Relaxed crystal structures

LuAu4 (I4/m), relaxed in r2SCAN+rVV10:
{"group": "I4/m", "cell": {"a": 6.666, "c": 4.099}, "sites": [["Lu", "2a", 0, 0, 0], ["Au", "8h", 0.1997, 0.3985, 0]]}

YbAu4 (I4/m), relaxed in r2SCAN+rVV10:
{"group": "I4/m", "cell": {"a": 6.652, "c": 4.218}, "sites": [["Yb", "2a", 0, 0, 0], ["Au", "8h", 0.1978, 0.4048, 0]]}

ScAg4 (I4/m), relaxed in r2SCAN+rVV10:
{"group": "I4/m", "cell": {"a": 6.565, "c": 4.048}, "sites": [["Sc", "2a", 0, 0, 0], ["Ag", "8h", 0.1994, 0.4003, 0]]}

La4Lu (I4/m), relaxed in r2SCAN+rVV10:
{"group": "I4/m", "cell": {"a": 8.185, "c": 5.154}, "sites": [["Lu", "2a", 0, 0, 0], ["La", "8h", 0.2026, 0.3956, 0]]}

La4Pb (I4/m), relaxed in r2SCAN+rVV10:
{"group": "I4/m", "cell": {"a": 8.196, "c": 4.892}, "sites": [["Pb", "2a", 0, 0, 0], ["La", "8h", 0.1991, 0.3857, 0]]}

La4In (I4/m), relaxed in r2SCAN+rVV10:
{"group": "I4/m", "cell": {"a": 8.118, "c": 4.928}, "sites": [["In", "2a", 0, 0, 0], ["La", "8h", 0.2003, 0.3818, 0]]}

La4Bi (I4/m), relaxed in r2SCAN+rVV10:
{"group": "I4/m", "cell": {"a": 8.263, "c": 4.898}, "sites": [["Bi", "2a", 0, 0, 0], ["La", "8h", 0.1856, 0.3701, 0]]}

La4Sn (I4/m), relaxed in r2SCAN+rVV10:
{"group": "I4/m", "cell": {"a": 8.13, "c": 4.892}, "sites": [["Sn", "2a", 0, 0, 0], ["La", "8h", 0.2029, 0.3863, 0]]}

ScAu4 (I4/m), relaxed in r2SCAN+rVV10:
{"group": "I4/m", "cell": {"a": 6.572, "c": 4.034}, "sites": [["Sc", "2a", 0, 0, 0], ["Au", "8h", 0.2027, 0.3977, 0]]}

MoNi4 (I4/m), relaxed in r2SCAN+rVV10:
{"group": "I4/m", "cell": {"a": 5.654, "c": 3.51}, "sites": [["Mo", "2a", 0, 0, 0], ["Ni", "8h", 0.1986, 0.4009, 0]]}
